Relaxed structures from a DFT study of the etch step HCl(g) → Cl (on 3 Ru) + H (on 3 Ru) (HCl breaking its H-Cl bond) on bare Ru(0001)

They can include metastable forms and reference structures, such as a clean host or a free molecule. Learned potentials proposed many of the starting structures, and made any amorphous part.

A slab (ClHRu64), relaxed in r2SCAN+rVV10 with the first 32 atoms held:
66
Lattice="10.788 0 0 -5.394 9.3427 0 0 0 22.5" pbc="T T F"
Ru 0 1.557 6
Ru 2.697 1.557 6
Ru 5.394 1.557 6
Ru 8.091 1.557 6
Ru -1.348 3.893 6
Ru 1.349 3.893 6
Ru 4.046 3.893 6
Ru 6.743 3.893 6
Ru -2.697 6.229 6
Ru 0 6.229 6
Ru 2.697 6.229 6
Ru 5.394 6.229 6
Ru -4.045 8.564 6
Ru -1.348 8.564 6
Ru 1.349 8.564 6
Ru 4.046 8.564 6
Ru 1.349 0.779 8.126
Ru 4.045 0.779 8.126
Ru 6.743 0.779 8.126
Ru 9.44 0.779 8.126
Ru 0 3.114 8.126
Ru 2.697 3.114 8.126
Ru 5.394 3.114 8.126
Ru 8.091 3.114 8.126
Ru -1.348 5.45 8.126
Ru 1.349 5.45 8.126
Ru 4.046 5.45 8.126
Ru 6.743 5.45 8.126
Ru -2.697 7.786 8.126
Ru 0 7.786 8.126
Ru 2.697 7.786 8.126
Ru 5.394 7.786 8.126
Ru 2.695 1.564 10.248
Ru 1.349 3.892 10.249
Ru -4.053 8.563 10.248
Ru -1.345 8.562 10.245
Ru 4.046 8.564 10.249
Ru -0.009 1.563 10.261
Ru 5.398 1.565 10.253
Ru 8.089 1.553 10.254
Ru -1.346 3.897 10.254
Ru 4.044 3.892 10.255
Ru 6.735 3.897 10.259
Ru -2.702 6.221 10.253
Ru -0.004 6.232 10.25
Ru 2.694 6.23 10.25
Ru 5.394 6.23 10.255
Ru 1.343 8.566 10.25
Ru 1.36 0.772 12.347
Ru 4.04 0.78 12.309
Ru 6.756 0.782 12.295
Ru 9.397 0.767 12.327
Ru 5.398 3.126 12.301
Ru 8.077 3.122 12.302
Ru -0.011 3.156 12.327
Ru 2.703 3.159 12.3
Ru -1.344 5.436 12.295
Ru 1.342 5.446 12.299
Ru 6.734 5.441 12.301
Ru 4.038 5.454 12.302
Ru -2.701 7.789 12.309
Ru 0.03 7.768 12.296
Ru 2.697 7.793 12.299
Ru 5.358 7.758 12.3
H -0.031 1.575 13.348
Cl -2.639 9.309 14.243
